Relaxed structures from a DFT study of an O vacancy near the interface of amorphous HfO2 on monolayer WS2

They can include metastable forms and reference structures, such as a clean host or a free molecule. Learned potentials proposed many of the starting structures, and made any amorphous part.

A periodic cell (H8Hf46O95S32W16), relaxed in r2SCAN+rVV10:
197
Lattice="12.6808 0 0 0 10.9819 0 0 0 19.6542" pbc="T T T"
S 7.833 1.432 1.526
S 9.461 4.146 1.539
S 7.837 6.915 1.522
S 11.055 6.895 1.505
S 9.454 9.679 1.523
S 12.65 9.708 1.543
S 1.561 1.446 1.562
S 4.659 1.44 1.61
S 11.068 1.414 1.584
S 12.655 4.148 1.578
S 3.094 4.165 1.637
S 6.246 4.169 1.572
S 1.546 6.925 1.562
S 4.666 6.952 1.608
S 3.117 9.704 1.591
S 6.258 9.693 1.574
W 6.282 0.53 3.141
W 9.412 0.513 3.092
W 7.859 3.255 3.102
W 11.038 3.258 3.128
W 6.276 6.011 3.124
W 9.443 6.003 3.069
W 12.637 6.005 3.108
W 7.854 8.746 3.087
W 11.043 8.737 3.057
W 1.529 8.755 3.12
W 3.071 0.542 3.192
W 0.014 0.551 3.151
W 1.523 3.208 3.199
W 4.694 3.262 3.181
W 3.106 6.021 3.164
W 4.698 8.776 3.156
S 11.013 6.916 4.616
S 9.463 9.632 4.601
S 12.614 9.648 4.65
S 4.696 1.434 4.749
S 7.871 1.447 4.691
S 10.99 1.414 4.683
S 6.311 4.19 4.694
S 9.442 4.188 4.663
S 12.597 4.196 4.706
S 1.511 6.935 4.701
S 4.714 6.935 4.711
S 7.879 6.926 4.655
S 3.095 9.656 4.721
S 6.308 9.671 4.704
S 1.542 1.435 4.84
S 3.117 4.182 4.764
H 8.927 10.079 6.685
H 11.324 7.429 6.818
H 8.925 3.408 7.146
O 11.807 10.661 7.289
O 11.972 2.567 7.42
H 6.24 5.429 7.386
O 12.114 7.509 7.373
O 9.051 10.752 7.365
Hf 10.613 1.194 7.499
O 1.48 4.702 7.625
O 6.622 6.305 7.557
O 3.527 6.628 7.579
O 5.258 3.872 7.759
O 8.863 2.834 7.931
O 4.223 9.8 7.873
O 1.85 9.778 8.003
Hf 3.52 4.736 8.178
O 5.05 1.11 8.265
Hf 3.038 0.5 8.395
O 11.001 4.958 8.408
Hf 12.584 9.293 8.403
Hf 0.866 2.912 8.502
O 7.476 8.965 8.503
Hf 0.042 5.864 8.566
Hf 6.519 2.607 8.653
Hf 3.196 8.193 8.663
Hf 5.912 10.214 8.855
O 1.239 7.508 9.092
O 7.403 0.688 9.238
O 1.048 1.081 9.237
Hf 7.12 7.031 9.266
O 10.371 0.733 9.421
O 2.908 3.09 9.426
O 9.041 6.404 9.423
O 10.634 8.834 9.414
Hf 9.035 10.045 9.404
O 7.385 4.401 9.562
Hf 9.527 4.382 9.63
O 5.198 8.028 9.584
O 0.621 4.255 10.012
O 3.575 5.514 10.078
O 3.111 0.132 10.332
O 12.112 6.53 10.449
O 0.363 9.692 10.358
O 5.867 2.538 10.519
O 11.09 3.188 10.587
O 2.989 8.236 10.809
O 5.716 10.557 10.789
Hf 10.13 7.341 10.947
O 8.373 8.525 10.855
O 8.498 2.659 10.998
O 6.438 6.221 11.101
Hf 1.092 0.479 11.189
Hf 0.802 7.919 11.199
Hf 10.244 1.562 11.312
Hf 4.526 6.86 11.332
O 8.799 10.924 11.306
Hf 7.032 1.069 11.427
Hf 2.78 3.977 11.363
O 10.169 5.325 11.401
Hf 6.75 4.166 11.555
Hf 12.105 4.691 11.699
Hf 3.982 10.11 11.877
O 1.71 2.281 12.042
O 1.448 5.468 11.973
O 11.559 8.249 12.134
O 11.976 0.741 12.187
O 4.755 4.361 12.187
O 5.201 8.542 12.461
O 1.995 10.219 12.481
Hf 8.182 9.284 12.769
O 6.755 2.447 13.028
O 8.115 4.671 13.03
O 9.207 7.381 12.995
O 4.457 0.559 13.074
O 1.418 7.876 13.06
O 3.68 6.57 13.202
O 7.069 10.882 13.182
O 9.733 1.689 13.29
O 12.237 3.549 13.369
O 9.879 9.819 13.526
O 2.714 4.001 13.618
O 12.102 6.117 13.629
Hf 1.728 6.064 14.011
Hf 11.105 0.357 14.149
Hf 1.269 2.579 14.138
Hf 10.98 7.932 14.077
O 5.951 5.946 14.184
Hf 8.461 3.012 14.285
Hf 4.995 7.767 14.346
Hf 4.558 4.471 14.435
Hf 7.991 6.274 14.401
O 7.134 8.308 14.407
Hf 1.539 9.439 14.399
Hf 5.824 0.869 14.465
O 12.18 9.58 14.554
O 1.651 0.535 14.655
O 3.501 9.092 14.827
O 4.718 2.501 15.11
O 9.929 6.157 15.14
Hf 11.492 4.765 15.187
O 12.379 1.754 15.347
O 0.873 4.544 15.312
O 1.311 7.52 15.395
O 7.458 1.774 15.531
O 10.116 3.258 15.46
O 7.745 4.519 15.511
O 3.335 5.748 15.5
O 5.65 10.26 15.666
O 10.116 0.529 15.818
O 9.864 8.697 15.885
O 2.207 2.593 16.094
O 11.921 6.551 16.398
O 5.174 7.768 16.375
O 7.79 6.914 16.484
O 5.229 4.494 16.583
Hf 7.021 8.87 16.635
O 1.585 9.664 16.642
Hf 1.226 0.717 16.715
Hf 3.836 9.498 16.856
Hf 11.162 2.078 17.05
Hf 4.178 2.466 17.09
Hf 10.105 7.102 17.123
O 11.766 4.082 17.161
O 8.018 10.512 17.154
O 3.291 0.526 17.275
Hf 1.17 3.978 17.295
Hf 7.145 5.053 17.342
Hf 0.764 7.721 17.265
O 12.015 0.111 17.398
Hf 10.199 10.172 17.377
Hf 7.692 1.541 17.508
Hf 3.744 5.975 17.462
O 2.997 7.901 17.802
O 5.745 1.571 17.894
O 1.556 5.915 17.856
O 11.536 8.452 17.942
O 0.489 2.205 18.003
O 7.796 3.42 18.13
O 3.186 3.989 18.053
O 9.694 1.247 18.201
O 9.103 5.655 18.241
O 5.581 9.417 18.157
O 8.875 8.504 18.265
O 5.605 6.029 18.527
H 5.77 10.258 18.598
H 9.472 4.897 18.712
H 5.737 6.698 19.211
H 8.757 8.327 19.205

A periodic cell (H8Hf46O95S32W16, charge +1, net moment 1 μB), relaxed in r2SCAN+rVV10:
197
Lattice="12.6808 0 0 0 10.9819 0 0 0 19.6542" pbc="T T T"
S 7.797 1.414 1.515
S 11.014 1.415 1.545
S 9.415 4.138 1.517
S 12.603 4.144 1.541
S 6.212 4.158 1.54
S 1.5 6.903 1.538
S 7.798 6.902 1.506
S 11.005 6.888 1.489
S 9.414 9.669 1.509
S 12.609 9.67 1.51
S 1.494 1.421 1.568
S 4.63 1.423 1.569
S 3.062 4.158 1.591
S 4.625 6.926 1.58
S 3.08 9.672 1.555
S 6.219 9.667 1.554
W 11.012 8.729 3.043
W 3.06 0.505 3.144
W 6.23 0.506 3.115
W 9.394 0.506 3.073
W 12.591 0.493 3.117
W 1.482 3.238 3.15
W 4.654 3.247 3.139
W 7.817 3.247 3.078
W 10.998 3.251 3.101
W 3.064 5.995 3.138
W 6.234 5.994 3.101
W 9.399 5.988 3.053
W 12.585 5.987 3.085
W 1.489 8.734 3.095
W 4.653 8.748 3.131
W 7.818 8.732 3.072
S 9.4 4.175 4.641
S 7.835 6.91 4.637
S 10.971 6.903 4.601
S 9.424 9.626 4.59
S 12.577 9.621 4.635
S 1.472 1.407 4.72
S 4.654 1.417 4.705
S 7.824 1.427 4.655
S 10.96 1.409 4.654
S 3.077 4.165 4.718
S 6.261 4.171 4.668
S 12.562 4.18 4.677
S 1.468 6.912 4.675
S 4.668 6.91 4.688
S 3.057 9.64 4.69
S 6.261 9.651 4.679
H 8.957 10.097 6.697
H 11.239 7.438 6.923
H 8.968 3.422 7.159
O 11.815 10.659 7.267
O 12.021 2.555 7.392
H 6.242 5.438 7.404
O 12.09 7.517 7.374
O 9.069 10.782 7.366
Hf 10.642 1.202 7.54
O 1.512 4.698 7.627
O 6.634 6.315 7.557
O 3.537 6.641 7.61
O 5.254 3.882 7.771
O 8.901 2.828 7.927
O 4.226 9.829 7.872
O 1.849 9.813 8.007
Hf 3.534 4.755 8.237
O 5.056 1.128 8.277
Hf 3.043 0.529 8.436
O 11.003 4.97 8.39
Hf 12.583 9.303 8.409
Hf 0.878 2.926 8.536
O 7.49 8.979 8.499
Hf 0.051 5.868 8.571
Hf 6.528 2.615 8.668
Hf 3.194 8.229 8.658
Hf 5.918 10.221 8.864
O 1.236 7.534 9.074
O 7.414 0.696 9.244
O 1.041 1.094 9.27
Hf 7.137 7.042 9.268
O 10.405 0.728 9.443
O 9.054 6.415 9.426
O 10.641 8.843 9.413
Hf 9.041 10.055 9.414
O 2.909 3.094 9.457
O 7.407 4.399 9.561
Hf 9.546 4.391 9.634
O 5.215 8.062 9.579
O 0.585 4.287 9.988
O 3.611 5.5 10.133
O 3.119 0.151 10.359
O 0.363 9.709 10.363
O 5.881 2.546 10.53
O 12.131 6.546 10.454
O 11.099 3.189 10.593
O 2.993 8.258 10.79
O 5.72 10.57 10.796
O 8.381 8.531 10.857
O 8.51 2.664 11.011
Hf 10.144 7.348 10.954
O 6.436 6.219 11.094
Hf 1.093 0.489 11.214
Hf 0.808 7.944 11.199
Hf 10.253 1.57 11.334
Hf 4.541 6.917 11.318
O 8.811 10.931 11.315
Hf 7.043 1.073 11.439
Hf 2.851 3.96 11.426
O 10.186 5.333 11.398
Hf 6.777 4.168 11.568
Hf 12.123 4.694 11.712
Hf 3.996 10.141 11.909
O 1.47 5.417 11.99
O 1.727 2.285 12.065
O 11.57 8.261 12.141
O 11.986 0.747 12.211
O 4.798 4.289 12.245
O 5.204 8.562 12.479
O 2.002 10.213 12.49
Hf 8.195 9.285 12.777
O 6.786 2.442 13.044
O 8.139 4.673 13.04
O 9.22 7.383 12.999
O 4.47 0.598 13.085
O 1.434 7.866 13.055
O 3.696 6.559 13.168
O 7.073 10.875 13.187
O 9.747 1.688 13.309
O 12.243 3.545 13.383
O 9.889 9.82 13.539
O 12.115 6.114 13.622
O 2.743 3.99 13.655
Hf 1.753 6.058 14.009
Hf 10.995 7.929 14.083
Hf 11.116 0.352 14.165
Hf 1.28 2.576 14.156
O 5.969 5.938 14.19
Hf 8.48 3.015 14.3
Hf 8.004 6.277 14.407
Hf 4.994 7.743 14.351
O 7.139 8.307 14.409
Hf 1.552 9.432 14.405
Hf 5.85 0.875 14.478
Hf 4.592 4.451 14.454
O 12.193 9.574 14.568
O 1.66 0.531 14.668
O 3.52 9.098 14.826
O 4.742 2.493 15.144
O 9.942 6.155 15.143
Hf 11.51 4.765 15.187
O 0.893 4.547 15.319
O 12.393 1.753 15.367
O 1.338 7.517 15.393
O 7.476 1.777 15.547
O 10.132 3.26 15.478
O 7.756 4.52 15.522
O 3.38 5.779 15.488
O 5.665 10.279 15.687
O 10.129 0.532 15.836
O 9.869 8.7 15.895
O 2.221 2.587 16.111
O 11.936 6.565 16.38
O 5.193 7.777 16.375
O 7.803 6.917 16.49
O 5.244 4.493 16.609
Hf 7.04 8.877 16.623
O 1.6 9.661 16.646
Hf 1.236 0.714 16.728
Hf 3.853 9.499 16.857
Hf 11.175 2.083 17.064
Hf 4.191 2.456 17.114
Hf 10.12 7.101 17.122
O 11.782 4.091 17.171
O 8.032 10.515 17.179
O 3.3 0.523 17.303
Hf 1.184 3.978 17.302
Hf 7.157 5.058 17.348
Hf 0.78 7.721 17.26
O 12.027 0.112 17.421
Hf 10.21 10.171 17.386
Hf 7.706 1.546 17.522
Hf 3.761 5.978 17.46
O 3.02 7.903 17.811
O 5.76 1.568 17.929
O 1.572 5.918 17.856
O 0.502 2.208 18.023
O 11.553 8.444 17.953
O 3.2 3.992 18.065
O 9.706 1.257 18.221
O 7.801 3.427 18.153
O 9.122 5.655 18.248
O 5.602 9.41 18.165
O 8.893 8.497 18.272
O 5.624 6.071 18.531
H 5.796 10.267 18.574
H 9.496 4.873 18.672
H 5.777 6.856 19.071
H 8.769 8.297 19.206

A periodic cell (H8Hf46O95S32W16, charge +2), relaxed in r2SCAN+rVV10:
197
Lattice="12.6808 0 0 0 10.9819 0 0 0 19.6542" pbc="T T T"
S 7.758 1.431 1.503
S 10.977 1.434 1.524
S 6.173 4.171 1.534
S 9.374 4.152 1.504
S 12.568 4.158 1.524
S 1.466 6.918 1.524
S 7.758 6.915 1.492
S 10.966 6.901 1.47
S 3.047 9.686 1.537
S 6.182 9.683 1.542
S 9.377 9.684 1.49
S 12.575 9.686 1.486
S 1.461 1.438 1.559
S 4.598 1.443 1.559
S 3.029 4.175 1.585
S 4.59 6.936 1.567
W 9.36 6.002 3.037
W 10.98 8.745 3.02
W 3.029 0.517 3.127
W 6.195 0.521 3.105
W 9.36 0.522 3.052
W 12.55 0.506 3.097
W 1.445 3.259 3.137
W 4.617 3.264 3.135
W 7.78 3.262 3.07
W 10.961 3.268 3.084
W 3.028 6.012 3.13
W 6.198 6.009 3.092
W 12.547 6.002 3.065
W 7.782 8.747 3.056
W 1.453 8.752 3.076
W 4.617 8.761 3.116
S 7.793 1.439 4.642
S 10.922 1.423 4.627
S 9.364 4.191 4.628
S 7.801 6.927 4.624
S 10.932 6.915 4.578
S 9.392 9.641 4.568
S 12.542 9.642 4.61
S 1.432 1.417 4.696
S 4.619 1.427 4.692
S 3.033 4.188 4.714
S 6.225 4.186 4.663
S 12.524 4.197 4.661
S 1.425 6.93 4.659
S 4.632 6.927 4.678
S 3.021 9.654 4.673
S 6.226 9.663 4.665
H 11.265 7.969 6.673
H 8.886 9.99 6.703
H 8.884 3.444 7.149
O 12.049 7.856 7.223
O 11.773 10.707 7.186
O 11.887 2.545 7.36
H 6.177 5.436 7.407
O 9.015 10.675 7.369
Hf 10.532 1.171 7.471
O 6.661 6.272 7.531
O 3.409 6.569 7.62
O 8.804 2.837 7.906
O 5.201 3.916 7.852
O 4.23 9.846 7.883
O 1.858 9.924 7.937
O 1.233 4.858 7.986
O 2.573 2.669 8.124
Hf 3.402 4.682 8.201
O 5.083 1.151 8.254
Hf 3.023 0.627 8.396
O 11.038 4.903 8.418
Hf 12.497 6.181 8.355
Hf 12.628 9.535 8.485
Hf 3.151 8.252 8.583
O 7.476 8.915 8.556
Hf 6.524 2.641 8.663
Hf 0.568 2.978 8.688
Hf 5.95 10.247 8.81
O 1.124 7.711 8.986
O 7.439 0.698 9.234
O 0.917 1.065 9.282
Hf 7.105 6.954 9.275
O 10.42 0.661 9.392
O 9.067 6.364 9.445
Hf 9.064 9.974 9.424
O 5.153 7.924 9.518
O 10.685 8.784 9.461
O 7.388 4.426 9.599
Hf 9.527 4.343 9.668
O 3.6 5.147 10.159
O 3.149 0.241 10.313
O 11.256 3.127 10.416
O 12.221 6.399 10.374
O 5.91 2.522 10.54
O 1.031 3.691 10.54
O 0.416 9.734 10.479
O 2.943 8.186 10.689
O 5.765 10.515 10.747
O 8.613 2.674 10.94
O 8.421 8.477 10.887
Hf 10.151 7.271 10.979
O 6.366 6.186 11.123
Hf 0.812 7.89 11.191
Hf 1.148 0.54 11.256
Hf 10.312 1.55 11.268
Hf 4.472 6.877 11.258
O 8.863 10.912 11.293
Hf 7.081 1.034 11.411
O 10.262 5.235 11.405
Hf 6.746 4.145 11.617
Hf 2.771 3.979 11.735
Hf 12.225 4.617 11.723
Hf 4.033 10.178 11.875
O 1.463 5.543 12.049
O 11.609 8.146 12.117
O 12.043 0.803 12.211
O 2.017 2.131 12.333
O 4.834 4.178 12.4
O 5.111 8.514 12.432
O 2.093 10.257 12.513
Hf 8.245 9.267 12.783
O 4.588 0.616 13.01
O 6.892 2.405 13.011
O 8.151 4.678 13.035
O 9.272 7.355 13.015
O 3.705 6.491 13.144
O 1.474 7.912 13.054
O 9.794 1.706 13.249
O 7.114 10.845 13.166
O 12.359 3.534 13.392
O 9.95 9.811 13.51
O 12.17 6.121 13.712
O 2.699 4.088 13.786
Hf 1.735 6.117 14.085
Hf 11.038 7.932 14.099
Hf 11.132 0.375 14.158
O 5.998 5.933 14.236
Hf 1.342 2.529 14.277
Hf 8.536 3.021 14.288
Hf 4.984 7.715 14.334
Hf 8.036 6.277 14.42
O 7.146 8.297 14.371
Hf 1.588 9.461 14.421
Hf 5.904 0.89 14.468
Hf 4.618 4.479 14.53
O 12.23 9.606 14.523
O 1.746 0.516 14.766
O 3.536 9.071 14.86
O 4.749 2.48 15.155
O 9.983 6.168 15.171
Hf 11.548 4.778 15.258
O 12.432 1.719 15.394
O 0.915 4.568 15.423
O 1.283 7.565 15.428
O 7.516 1.793 15.532
O 10.19 3.248 15.461
O 7.806 4.52 15.527
O 3.428 5.89 15.519
O 5.687 10.312 15.677
O 10.155 0.535 15.83
O 9.938 8.701 15.886
O 2.243 2.585 16.192
O 5.232 7.807 16.366
O 11.96 6.519 16.5
O 7.835 6.93 16.483
O 5.267 4.491 16.627
Hf 7.05 8.887 16.605
O 1.625 9.652 16.707
Hf 1.268 0.691 16.812
Hf 3.884 9.495 16.879
Hf 11.203 2.067 17.087
Hf 4.223 2.442 17.145
Hf 10.138 7.109 17.148
O 8.059 10.523 17.143
O 11.787 4.062 17.232
Hf 0.793 7.728 17.324
O 3.332 0.517 17.364
Hf 1.197 3.982 17.384
Hf 7.192 5.065 17.351
Hf 10.225 10.171 17.388
O 12.04 0.105 17.451
Hf 7.736 1.549 17.514
Hf 3.786 5.987 17.504
O 3.059 7.905 17.846
O 5.8 1.562 17.945
O 1.608 5.925 17.917
O 11.568 8.461 17.982
O 0.518 2.194 18.079
O 7.83 3.43 18.147
O 3.239 3.994 18.094
O 9.72 1.248 18.226
O 5.642 9.425 18.162
O 9.135 5.664 18.263
O 8.904 8.514 18.264
O 5.668 6.093 18.532
H 5.832 10.287 18.563
H 9.513 4.881 18.682
H 5.836 6.885 19.059
H 8.773 8.342 19.202

A periodic cell (H8Hf46O95S32W16, charge +2), relaxed in HSE06+D3(BJ):
197
Lattice="12.6808 0 0 0 10.9819 0 0 0 19.6542" pbc="T T T"
S 7.69 1.445 1.519
S 10.898 1.45 1.544
S 6.105 4.182 1.539
S 9.302 4.168 1.523
S 12.485 4.173 1.537
S 1.385 6.93 1.527
S 7.69 6.93 1.505
S 10.889 6.916 1.491
S 2.968 9.698 1.536
S 6.11 9.696 1.544
S 9.298 9.698 1.512
S 12.493 9.701 1.499
S 1.38 1.45 1.561
S 4.526 1.454 1.557
S 2.951 4.185 1.58
S 4.519 6.947 1.561
W 9.285 6.017 3.044
W 10.902 8.76 3.025
W 2.954 0.53 3.111
W 6.12 0.533 3.096
W 9.284 0.535 3.06
W 12.476 0.52 3.095
W 1.369 3.272 3.124
W 4.541 3.276 3.116
W 7.706 3.275 3.071
W 10.886 3.283 3.09
W 2.953 6.024 3.109
W 6.123 6.021 3.082
W 12.472 6.016 3.064
W 1.377 8.765 3.066
W 4.54 8.774 3.099
W 7.703 8.759 3.055
S 10.853 1.436 4.619
S 7.711 1.45 4.628
S 6.142 4.199 4.639
S 9.287 4.204 4.619
S 12.456 4.211 4.644
S 1.359 6.943 4.631
S 4.553 6.941 4.645
S 7.719 6.94 4.61
S 10.861 6.932 4.572
S 2.947 9.668 4.643
S 6.142 9.676 4.641
S 9.31 9.652 4.56
S 12.471 9.655 4.594
S 1.364 1.432 4.669
S 4.541 1.442 4.662
S 2.96 4.201 4.678
H 11.302 7.916 6.643
H 8.951 10 6.693
H 8.903 3.444 7.145
O 12.069 7.827 7.215
O 11.795 10.701 7.197
O 11.917 2.532 7.371
H 6.21 5.442 7.419
O 9.043 10.67 7.375
Hf 10.561 1.166 7.479
O 6.709 6.264 7.537
O 3.417 6.559 7.622
O 8.824 2.84 7.898
O 5.225 3.926 7.86
O 4.248 9.845 7.912
O 1.877 9.92 7.944
O 1.254 4.848 7.982
O 2.599 2.664 8.11
O 5.102 1.157 8.249
Hf 3.424 4.678 8.203
Hf 3.039 0.619 8.407
O 11.055 4.904 8.43
Hf 12.52 6.167 8.36
Hf 12.646 9.509 8.476
Hf 3.17 8.24 8.586
O 7.485 8.926 8.576
Hf 6.545 2.652 8.669
Hf 0.61 2.971 8.683
Hf 5.975 10.277 8.805
O 1.136 7.705 8.981
O 7.458 0.71 9.234
O 0.969 1.075 9.298
Hf 7.12 6.962 9.28
O 10.437 0.658 9.397
Hf 9.091 9.969 9.427
O 9.076 6.355 9.465
O 5.157 7.879 9.517
O 10.705 8.776 9.455
O 7.417 4.406 9.613
Hf 9.551 4.34 9.681
O 3.613 5.13 10.163
O 3.173 0.232 10.322
O 11.265 3.127 10.438
O 12.25 6.396 10.378
O 5.936 2.521 10.547
O 1.05 3.698 10.531
O 0.436 9.727 10.468
O 2.956 8.158 10.682
O 5.791 10.512 10.742
O 8.457 8.478 10.893
O 8.637 2.664 10.953
Hf 10.175 7.266 10.98
O 6.381 6.175 11.117
Hf 0.833 7.888 11.194
Hf 1.174 0.524 11.263
Hf 10.333 1.544 11.275
Hf 4.488 6.861 11.26
O 8.882 10.909 11.291
Hf 7.106 1.036 11.413
O 10.29 5.238 11.409
Hf 6.763 4.141 11.627
Hf 2.786 3.971 11.738
Hf 12.248 4.613 11.725
Hf 4.065 10.183 11.878
O 1.484 5.531 12.059
O 11.631 8.138 12.114
O 12.064 0.794 12.209
O 2.027 2.129 12.328
O 4.852 4.182 12.402
O 5.116 8.504 12.425
O 2.124 10.243 12.51
Hf 8.276 9.269 12.785
O 4.623 0.617 13.006
O 6.918 2.402 13.015
O 8.165 4.678 13.046
O 9.295 7.36 13.02
O 1.496 7.902 13.054
O 3.733 6.481 13.161
O 7.138 10.843 13.159
O 9.822 1.704 13.253
O 12.388 3.536 13.392
O 9.975 9.808 13.514
O 12.193 6.12 13.728
O 2.722 4.078 13.785
Hf 1.754 6.11 14.088
Hf 11.062 7.936 14.092
Hf 11.161 0.372 14.156
O 6.021 5.937 14.247
Hf 1.36 2.527 14.277
Hf 8.566 3.024 14.291
Hf 5.011 7.717 14.328
Hf 8.063 6.279 14.432
O 7.169 8.295 14.365
Hf 1.611 9.451 14.421
Hf 5.935 0.897 14.462
Hf 4.635 4.488 14.531
O 12.258 9.607 14.501
O 1.755 0.506 14.762
O 3.559 9.066 14.858
O 4.78 2.483 15.158
O 10.015 6.185 15.179
Hf 11.574 4.783 15.27
O 12.455 1.716 15.39
O 0.938 4.554 15.422
O 1.285 7.561 15.426
O 7.545 1.795 15.53
O 10.219 3.255 15.454
O 7.84 4.528 15.533
O 3.437 5.873 15.529
O 5.715 10.311 15.664
O 10.189 0.532 15.829
O 10.002 8.698 15.892
O 2.265 2.571 16.187
O 5.248 7.816 16.36
O 11.989 6.481 16.545
O 7.855 6.946 16.491
O 5.287 4.498 16.625
Hf 7.054 8.9 16.6
O 1.654 9.643 16.702
Hf 1.297 0.683 16.806
Hf 3.897 9.48 16.876
Hf 11.235 2.056 17.083
Hf 4.247 2.427 17.142
O 8.087 10.513 17.144
O 11.819 4.036 17.231
Hf 10.177 7.113 17.16
Hf 0.825 7.71 17.328
O 3.354 0.509 17.358
Hf 1.222 3.966 17.382
Hf 7.216 5.067 17.354
Hf 10.259 10.17 17.382
O 12.068 0.104 17.451
Hf 7.763 1.546 17.511
Hf 3.803 5.966 17.51
O 3.075 7.891 17.842
O 5.826 1.551 17.937
O 1.644 5.904 17.925
O 11.62 8.453 17.983
O 0.552 2.18 18.073
O 7.839 3.427 18.14
O 3.263 3.974 18.089
O 9.743 1.245 18.215
O 5.655 9.447 18.153
O 9.155 5.662 18.261
O 8.979 8.524 18.282
O 5.682 6.075 18.539
H 5.831 10.321 18.524
H 9.528 4.885 18.684
H 5.847 6.825 19.115
H 8.866 8.398 19.225

A periodic cell (H8Hf46O95S32W16, charge +1, net moment 1 μB), relaxed in HSE06+D3(BJ):
197
Lattice="12.6808 0 0 0 10.9819 0 0 0 19.6542" pbc="T T T"
S 7.698 1.403 1.536
S 6.113 4.145 1.547
S 9.31 4.133 1.539
S 1.387 6.891 1.542
S 7.699 6.894 1.523
S 10.895 6.881 1.514
S 9.303 9.659 1.539
S 12.492 9.66 1.524
S 1.381 1.407 1.573
S 4.528 1.409 1.568
S 10.902 1.407 1.567
S 2.954 4.143 1.584
S 12.488 4.135 1.553
S 4.523 6.911 1.574
S 2.97 9.659 1.554
S 6.116 9.654 1.561
W 2.955 0.493 3.127
W 6.123 0.494 3.109
W 9.289 0.497 3.087
W 12.483 0.482 3.116
W 1.375 3.229 3.135
W 4.546 3.235 3.121
W 7.711 3.236 3.082
W 10.892 3.243 3.107
W 2.958 5.982 3.118
W 6.128 5.982 3.092
W 9.293 5.98 3.064
W 12.478 5.978 3.084
W 1.381 8.724 3.085
W 4.544 8.735 3.115
W 7.707 8.721 3.078
W 10.904 8.72 3.054
S 7.71 1.415 4.645
S 10.862 1.401 4.646
S 6.144 4.159 4.646
S 9.291 4.164 4.635
S 1.37 6.9 4.649
S 7.72 6.897 4.627
S 10.87 6.894 4.6
S 9.31 9.614 4.589
S 12.477 9.611 4.621
S 1.372 1.397 4.69
S 4.543 1.407 4.676
S 2.971 4.154 4.682
S 12.464 4.171 4.66
S 4.555 6.898 4.657
S 2.951 9.63 4.661
S 6.143 9.639 4.659
H 9.01 10.119 6.688
H 11.288 7.441 6.88
H 8.999 3.426 7.147
O 11.839 10.672 7.263
O 12.053 2.561 7.393
H 6.266 5.447 7.435
O 12.121 7.529 7.352
O 9.104 10.791 7.368
Hf 10.672 1.214 7.546
O 1.547 4.715 7.636
O 6.675 6.314 7.572
O 3.557 6.642 7.649
O 5.275 3.896 7.798
O 8.939 2.837 7.913
O 4.246 9.841 7.87
O 1.868 9.828 7.996
O 5.075 1.135 8.279
Hf 3.56 4.761 8.281
Hf 3.06 0.533 8.431
O 11.006 5.01 8.373
Hf 12.6 9.311 8.4
Hf 0.918 2.939 8.521
O 7.512 9 8.508
Hf 0.066 5.877 8.571
Hf 3.204 8.251 8.649
Hf 6.548 2.622 8.68
Hf 5.936 10.238 8.863
O 1.243 7.559 9.067
O 7.433 0.702 9.246
O 1.082 1.116 9.276
Hf 7.164 7.067 9.272
O 10.427 0.734 9.445
O 9.065 6.423 9.442
O 10.666 8.847 9.405
Hf 9.069 10.063 9.412
O 2.92 3.13 9.498
O 7.451 4.373 9.572
Hf 9.581 4.407 9.627
O 5.243 8.082 9.575
O 0.546 4.295 9.948
O 3.662 5.487 10.18
O 3.143 0.157 10.358
O 0.385 9.733 10.352
O 5.913 2.547 10.541
O 12.173 6.559 10.462
O 11.097 3.2 10.607
O 3.015 8.267 10.764
O 5.744 10.573 10.794
Hf 10.179 7.353 10.948
O 8.42 8.538 10.862
O 8.526 2.651 11.038
O 6.447 6.211 11.076
Hf 1.128 0.503 11.213
Hf 0.831 7.977 11.192
Hf 10.273 1.573 11.34
Hf 4.57 6.954 11.301
O 8.837 10.932 11.314
Hf 7.07 1.072 11.446
O 10.225 5.349 11.389
Hf 2.933 3.946 11.476
Hf 6.821 4.161 11.58
Hf 12.157 4.696 11.709
Hf 4.026 10.168 11.914
O 1.504 5.358 11.999
O 1.777 2.279 12.085
O 11.602 8.268 12.134
O 12.017 0.761 12.204
O 4.861 4.236 12.295
O 5.203 8.572 12.488
O 2.03 10.208 12.479
Hf 8.239 9.29 12.78
O 9.255 7.393 13.002
O 1.483 7.854 13.036
O 4.517 0.62 13.079
O 6.837 2.43 13.059
O 8.174 4.674 13.055
O 3.74 6.535 13.145
O 7.102 10.865 13.182
O 9.787 1.69 13.314
O 12.284 3.552 13.384
O 9.928 9.824 13.54
O 12.154 6.119 13.627
O 2.791 3.984 13.682
Hf 1.79 6.052 13.998
Hf 11.03 7.939 14.072
Hf 11.16 0.356 14.157
Hf 1.314 2.578 14.16
O 6.012 5.94 14.198
Hf 8.525 3.019 14.308
Hf 5.016 7.727 14.346
Hf 8.045 6.283 14.42
O 7.166 8.306 14.403
Hf 1.587 9.424 14.397
Hf 5.895 0.886 14.474
Hf 4.638 4.452 14.469
O 12.235 9.58 14.539
O 1.689 0.522 14.667
O 3.553 9.091 14.823
O 9.991 6.173 15.146
O 4.787 2.491 15.164
Hf 11.555 4.772 15.191
O 0.935 4.541 15.319
O 12.433 1.749 15.362
O 1.346 7.515 15.376
O 10.178 3.269 15.472
O 7.804 4.533 15.532
O 3.43 5.809 15.477
O 7.518 1.782 15.555
O 5.697 10.29 15.683
O 10.178 0.532 15.83
O 9.953 8.697 15.893
O 2.255 2.574 16.112
O 11.982 6.522 16.426
O 5.223 7.792 16.369
O 7.839 6.937 16.498
O 5.28 4.507 16.61
Hf 7.051 8.893 16.611
O 1.64 9.653 16.635
Hf 1.275 0.706 16.723
Hf 3.881 9.491 16.851
Hf 11.22 2.074 17.056
Hf 4.226 2.436 17.122
Hf 10.177 7.106 17.131
O 11.829 4.066 17.166
O 8.072 10.506 17.174
O 3.33 0.516 17.308
Hf 1.222 3.965 17.299
Hf 0.827 7.705 17.255
O 12.066 0.113 17.421
Hf 7.197 5.066 17.354
Hf 10.257 10.172 17.373
Hf 7.743 1.543 17.527
Hf 3.796 5.968 17.458
O 3.049 7.896 17.804
O 5.798 1.56 17.938
O 1.629 5.902 17.854
O 11.623 8.438 17.948
O 0.547 2.196 18.018
O 7.822 3.427 18.149
O 3.241 3.979 18.055
O 9.74 1.256 18.208
O 9.161 5.655 18.245
O 5.628 9.431 18.156
O 8.992 8.511 18.287
O 5.652 6.063 18.538
H 5.809 10.299 18.538
H 9.529 4.876 18.667
H 5.803 6.813 19.118
H 8.894 8.367 19.229
